Relaxed structures from a DFT study of AlN (P63mc); wurtzite structure, in hydrostatic tension

They can include metastable forms, forms that only their symmetry keeps from distorting, and reference structures, such as a clean host or a free molecule. Many lattices were held, and may come from another functional.

The crystal (AlN), relaxed in r2SCAN with its hydrostatic tensile strain held at 0.8%:
{"group": "P6_3mc", "cell": {"a": 3.128, "c": 5.02}, "sites": [["Al", "2b", "1/3", "2/3", 0.9979], ["N", "2b", "1/3", "2/3", 0.3791]]}

The crystal (AlN), relaxed in r2SCAN with its hydrostatic tensile strain held at 2%:
{"group": "P6_3mc", "cell": {"a": 3.163, "c": 5.087}, "sites": [["Al", "2b", "1/3", "2/3", 0.9982], ["N", "2b", "1/3", "2/3", 0.3788]]}

The crystal (AlN), relaxed in r2SCAN with its hydrostatic tensile strain held at 4%:
{"group": "P6_3mc", "cell": {"a": 3.223, "c": 5.193}, "sites": [["Al", "2b", "1/3", "2/3", 0.9984], ["N", "2b", "1/3", "2/3", 0.3786]]}

The crystal (AlN), relaxed in r2SCAN with its hydrostatic tensile strain held at 6%:
{"group": "P6_3mc", "cell": {"a": 3.283, "c": 5.301}, "sites": [["Al", "2b", "1/3", "2/3", 0.9986], ["N", "2b", "1/3", "2/3", 0.3784]]}

The crystal (AlN), relaxed in r2SCAN with its hydrostatic tensile strain held at 8%:
{"group": "P6_3mc", "cell": {"a": 3.343, "c": 5.407}, "sites": [["Al", "2b", "1/3", "2/3", 0.9987], ["N", "2b", "1/3", "2/3", 0.3783]]}

The crystal (AlN), relaxed in r2SCAN with its hydrostatic tensile strain held at 10%:
{"group": "P6_3mc", "cell": {"a": 3.402, "c": 5.515}, "sites": [["Al", "2b", "1/3", "2/3", 0.9988], ["N", "2b", "1/3", "2/3", 0.3782]]}

The crystal (AlN), relaxed in r2SCAN with its hydrostatic tensile strain held at 12%:
{"group": "P6_3mc", "cell": {"a": 3.462, "c": 5.622}, "sites": [["Al", "2b", "1/3", "2/3", 0.9987], ["N", "2b", "1/3", "2/3", 0.3783]]}

The crystal (AlN), relaxed in r2SCAN with its hydrostatic tensile strain held at 14%:
{"group": "P6_3mc", "cell": {"a": 3.521, "c": 5.732}, "sites": [["Al", "2b", "1/3", "2/3", 0.9984], ["N", "2b", "1/3", "2/3", 0.3786]]}

The crystal (AlN), relaxed in r2SCAN with its hydrostatic tensile strain held at 16%:
{"group": "P6_3mc", "cell": {"a": 3.578, "c": 5.847}, "sites": [["Al", "2b", "1/3", "2/3", 0.998], ["N", "2b", "1/3", "2/3", 0.379]]}

The crystal (AlN), relaxed in r2SCAN with its hydrostatic tensile strain held at 15%:
{"group": "P6_3mc", "cell": {"a": 3.549, "c": 5.79}, "sites": [["Al", "2b", "1/3", "2/3", 0.9982], ["N", "2b", "1/3", "2/3", 0.3788]]}

The crystal (AlN), relaxed in r2SCAN with its hydrostatic tensile strain held at 15.5%:
{"group": "P6_3mc", "cell": {"a": 3.562, "c": 5.822}, "sites": [["Al", "2b", "1/3", "2/3", 0.9979], ["N", "2b", "1/3", "2/3", 0.3791]]}

The crystal (AlN), relaxed in r2SCAN with its hydrostatic tensile strain held at 15.75%:
{"group": "P6_3mc", "cell": {"a": 3.568, "c": 5.842}, "sites": [["Al", "2b", "1/3", "2/3", 0.9976], ["N", "2b", "1/3", "2/3", 0.3794]]}

The crystal (AlN), relaxed in r2SCAN with its hydrostatic tensile strain held at 15.25%:
{"group": "P6_3mc", "cell": {"a": 3.556, "c": 5.807}, "sites": [["Al", "2b", "1/3", "2/3", 0.998], ["N", "2b", "1/3", "2/3", 0.379]]}

The crystal (AlN), relaxed in r2SCAN with its hydrostatic tensile strain held at 14.5%:
{"group": "P6_3mc", "cell": {"a": 3.535, "c": 5.762}, "sites": [["Al", "2b", "1/3", "2/3", 0.9983], ["N", "2b", "1/3", "2/3", 0.3787]]}

The crystal (AlN), relaxed in r2SCAN with its hydrostatic tensile strain held at 14.75%:
{"group": "P6_3mc", "cell": {"a": 3.541, "c": 5.779}, "sites": [["Al", "2b", "1/3", "2/3", 0.9981], ["N", "2b", "1/3", "2/3", 0.3789]]}

The crystal (AlN), relaxed in r2SCAN with its hydrostatic tensile strain held at 14.25%:
{"group": "P6_3mc", "cell": {"a": 3.528, "c": 5.748}, "sites": [["Al", "2b", "1/3", "2/3", 0.9984], ["N", "2b", "1/3", "2/3", 0.3786]]}

The crystal (AlN), relaxed in r2SCAN with its hydrostatic tensile strain held at 13%:
{"group": "P6_3mc", "cell": {"a": 3.491, "c": 5.677}, "sites": [["Al", "2b", "1/3", "2/3", 0.9986], ["N", "2b", "1/3", "2/3", 0.3784]]}

The crystal (AlN), relaxed in r2SCAN with its hydrostatic tensile strain held at 13.5%:
{"group": "P6_3mc", "cell": {"a": 3.505, "c": 5.707}, "sites": [["Al", "2b", "1/3", "2/3", 0.9985], ["N", "2b", "1/3", "2/3", 0.3785]]}

The crystal (AlN), relaxed in r2SCAN with its hydrostatic tensile strain held at 13.75%:
{"group": "P6_3mc", "cell": {"a": 3.513, "c": 5.721}, "sites": [["Al", "2b", "1/3", "2/3", 0.9982], ["N", "2b", "1/3", "2/3", 0.3788]]}

The crystal (AlN), relaxed in PBEsol with its hydrostatic tensile strain held at 0.8%:
{"group": "P6_3mc", "cell": {"a": 3.138, "c": 5.03}, "sites": [["Al", "2b", "1/3", "2/3", 0.9977], ["N", "2b", "1/3", "2/3", 0.3793]]}

The crystal (AlN), relaxed in PBEsol with its hydrostatic tensile strain held at 2%:
{"group": "P6_3mc", "cell": {"a": 3.173, "c": 5.097}, "sites": [["Al", "2b", "1/3", "2/3", 0.998], ["N", "2b", "1/3", "2/3", 0.379]]}

The crystal (AlN), relaxed in PBEsol with its hydrostatic tensile strain held at 4%:
{"group": "P6_3mc", "cell": {"a": 3.233, "c": 5.204}, "sites": [["Al", "2b", "1/3", "2/3", 0.9983], ["N", "2b", "1/3", "2/3", 0.3787]]}

The crystal (AlN), relaxed in PBEsol with its hydrostatic tensile strain held at 6%:
{"group": "P6_3mc", "cell": {"a": 3.292, "c": 5.312}, "sites": [["Al", "2b", "1/3", "2/3", 0.9985], ["N", "2b", "1/3", "2/3", 0.3785]]}

The crystal (AlN), relaxed in PBEsol with its hydrostatic tensile strain held at 8%:
{"group": "P6_3mc", "cell": {"a": 3.352, "c": 5.419}, "sites": [["Al", "2b", "1/3", "2/3", 0.9986], ["N", "2b", "1/3", "2/3", 0.3784]]}

The crystal (AlN), relaxed in PBEsol with its hydrostatic tensile strain held at 10%:
{"group": "P6_3mc", "cell": {"a": 3.412, "c": 5.527}, "sites": [["Al", "2b", "1/3", "2/3", 0.9987], ["N", "2b", "1/3", "2/3", 0.3783]]}

The crystal (AlN), relaxed in PBEsol with its hydrostatic tensile strain held at 12%:
{"group": "P6_3mc", "cell": {"a": 3.472, "c": 5.634}, "sites": [["Al", "2b", "1/3", "2/3", 0.9986], ["N", "2b", "1/3", "2/3", 0.3784]]}

The crystal (AlN), relaxed in PBEsol with its hydrostatic tensile strain held at 14%:
{"group": "P6_3mc", "cell": {"a": 3.531, "c": 5.746}, "sites": [["Al", "2b", "1/3", "2/3", 0.9985], ["N", "2b", "1/3", "2/3", 0.3785]]}

The crystal (AlN), relaxed in PBEsol with its hydrostatic tensile strain held at 16%:
{"group": "P6_3mc", "cell": {"a": 3.589, "c": 5.858}, "sites": [["Al", "2b", "1/3", "2/3", 0.998], ["N", "2b", "1/3", "2/3", 0.379]]}

The crystal (AlN), relaxed in PBEsol with its hydrostatic tensile strain held at 16.5%:
{"group": "P6_3mc", "cell": {"a": 3.602, "c": 5.891}, "sites": [["Al", "2b", "1/3", "2/3", 0.9978], ["N", "2b", "1/3", "2/3", 0.3792]]}

The crystal (AlN), relaxed in PBEsol with its hydrostatic tensile strain held at 16.25%:
{"group": "P6_3mc", "cell": {"a": 3.595, "c": 5.877}, "sites": [["Al", "2b", "1/3", "2/3", 0.9978], ["N", "2b", "1/3", "2/3", 0.3792]]}

The crystal (AlN), relaxed in PBEsol with its hydrostatic tensile strain held at 15%:
{"group": "P6_3mc", "cell": {"a": 3.56, "c": 5.802}, "sites": [["Al", "2b", "1/3", "2/3", 0.9982], ["N", "2b", "1/3", "2/3", 0.3788]]}

The crystal (AlN), relaxed in PBEsol with its hydrostatic tensile strain held at 15.5%:
{"group": "P6_3mc", "cell": {"a": 3.573, "c": 5.835}, "sites": [["Al", "2b", "1/3", "2/3", 0.9981], ["N", "2b", "1/3", "2/3", 0.3789]]}

The crystal (AlN), relaxed in PBEsol with its hydrostatic tensile strain held at 15.75%:
{"group": "P6_3mc", "cell": {"a": 3.58, "c": 5.85}, "sites": [["Al", "2b", "1/3", "2/3", 0.9976], ["N", "2b", "1/3", "2/3", 0.3794]]}

The crystal (AlN), relaxed in PBEsol with its hydrostatic tensile strain held at 15.25%:
{"group": "P6_3mc", "cell": {"a": 3.566, "c": 5.82}, "sites": [["Al", "2b", "1/3", "2/3", 0.9981], ["N", "2b", "1/3", "2/3", 0.3789]]}

The crystal (AlN), relaxed in PBEsol with its hydrostatic tensile strain held at 14.5%:
{"group": "P6_3mc", "cell": {"a": 3.545, "c": 5.774}, "sites": [["Al", "2b", "1/3", "2/3", 0.9983], ["N", "2b", "1/3", "2/3", 0.3787]]}

The crystal (AlN), relaxed in PBEsol with its hydrostatic tensile strain held at 14.75%:
{"group": "P6_3mc", "cell": {"a": 3.551, "c": 5.791}, "sites": [["Al", "2b", "1/3", "2/3", 0.9982], ["N", "2b", "1/3", "2/3", 0.3788]]}

The crystal (AlN), relaxed in PBEsol with its hydrostatic tensile strain held at 14.25%:
{"group": "P6_3mc", "cell": {"a": 3.538, "c": 5.76}, "sites": [["Al", "2b", "1/3", "2/3", 0.9983], ["N", "2b", "1/3", "2/3", 0.3787]]}

The crystal (AlN), relaxed in RPBE with its hydrostatic tensile strain held at 0.8%:
{"group": "P6_3mc", "cell": {"a": 3.169, "c": 5.09}, "sites": [["Al", "2b", "1/3", "2/3", 0.9979], ["N", "2b", "1/3", "2/3", 0.3791]]}

The crystal (AlN), relaxed in RPBE with its hydrostatic tensile strain held at 2%:
{"group": "P6_3mc", "cell": {"a": 3.205, "c": 5.157}, "sites": [["Al", "2b", "1/3", "2/3", 0.9982], ["N", "2b", "1/3", "2/3", 0.3788]]}

The crystal (AlN), relaxed in RPBE with its hydrostatic tensile strain held at 4%:
{"group": "P6_3mc", "cell": {"a": 3.266, "c": 5.265}, "sites": [["Al", "2b", "1/3", "2/3", 0.9984], ["N", "2b", "1/3", "2/3", 0.3786]]}

The crystal (AlN), relaxed in RPBE with its hydrostatic tensile strain held at 6%:
{"group": "P6_3mc", "cell": {"a": 3.326, "c": 5.374}, "sites": [["Al", "2b", "1/3", "2/3", 0.9986], ["N", "2b", "1/3", "2/3", 0.3784]]}

The crystal (AlN), relaxed in RPBE with its hydrostatic tensile strain held at 8%:
{"group": "P6_3mc", "cell": {"a": 3.387, "c": 5.481}, "sites": [["Al", "2b", "1/3", "2/3", 0.9987], ["N", "2b", "1/3", "2/3", 0.3783]]}

The crystal (AlN), relaxed in RPBE with its hydrostatic tensile strain held at 10%:
{"group": "P6_3mc", "cell": {"a": 3.447, "c": 5.591}, "sites": [["Al", "2b", "1/3", "2/3", 0.9987], ["N", "2b", "1/3", "2/3", 0.3783]]}

The crystal (AlN), relaxed in RPBE with its hydrostatic tensile strain held at 12%:
{"group": "P6_3mc", "cell": {"a": 3.507, "c": 5.701}, "sites": [["Al", "2b", "1/3", "2/3", 0.9985], ["N", "2b", "1/3", "2/3", 0.3785]]}

The crystal (AlN), relaxed in RPBE with its hydrostatic tensile strain held at 14%:
{"group": "P6_3mc", "cell": {"a": 3.566, "c": 5.815}, "sites": [["Al", "2b", "1/3", "2/3", 0.9983], ["N", "2b", "1/3", "2/3", 0.3787]]}

The crystal (AlN), relaxed in RPBE with its hydrostatic tensile strain held at 15%:
{"group": "P6_3mc", "cell": {"a": 3.595, "c": 5.875}, "sites": [["Al", "2b", "1/3", "2/3", 0.9979], ["N", "2b", "1/3", "2/3", 0.3791]]}

The crystal (AlN), relaxed in RPBE with its hydrostatic tensile strain held at 15.25%:
{"group": "P6_3mc", "cell": {"a": 3.601, "c": 5.893}, "sites": [["Al", "2b", "1/3", "2/3", 0.9977], ["N", "2b", "1/3", "2/3", 0.3793]]}

The crystal (AlN), relaxed in RPBE with its hydrostatic tensile strain held at 14.5%:
{"group": "P6_3mc", "cell": {"a": 3.58, "c": 5.846}, "sites": [["Al", "2b", "1/3", "2/3", 0.998], ["N", "2b", "1/3", "2/3", 0.379]]}

The crystal (AlN), relaxed in RPBE with its hydrostatic tensile strain held at 14.75%:
{"group": "P6_3mc", "cell": {"a": 3.586, "c": 5.865}, "sites": [["Al", "2b", "1/3", "2/3", 0.9979], ["N", "2b", "1/3", "2/3", 0.3791]]}

The crystal (AlN), relaxed in RPBE with its hydrostatic tensile strain held at 14.25%:
{"group": "P6_3mc", "cell": {"a": 3.573, "c": 5.831}, "sites": [["Al", "2b", "1/3", "2/3", 0.9981], ["N", "2b", "1/3", "2/3", 0.3789]]}

The crystal (AlN), relaxed in RPBE with its hydrostatic tensile strain held at 13%:
{"group": "P6_3mc", "cell": {"a": 3.537, "c": 5.759}, "sites": [["Al", "2b", "1/3", "2/3", 0.9984], ["N", "2b", "1/3", "2/3", 0.3786]]}

The crystal (AlN), relaxed in RPBE with its hydrostatic tensile strain held at 13.5%:
{"group": "P6_3mc", "cell": {"a": 3.551, "c": 5.788}, "sites": [["Al", "2b", "1/3", "2/3", 0.9982], ["N", "2b", "1/3", "2/3", 0.3788]]}

The crystal (AlN), relaxed in RPBE with its hydrostatic tensile strain held at 13.75%:
{"group": "P6_3mc", "cell": {"a": 3.557, "c": 5.806}, "sites": [["Al", "2b", "1/3", "2/3", 0.9981], ["N", "2b", "1/3", "2/3", 0.3789]]}

The crystal (AlN), relaxed in RPBE with its hydrostatic tensile strain held at 13.25%:
{"group": "P6_3mc", "cell": {"a": 3.544, "c": 5.774}, "sites": [["Al", "2b", "1/3", "2/3", 0.9983], ["N", "2b", "1/3", "2/3", 0.3787]]}
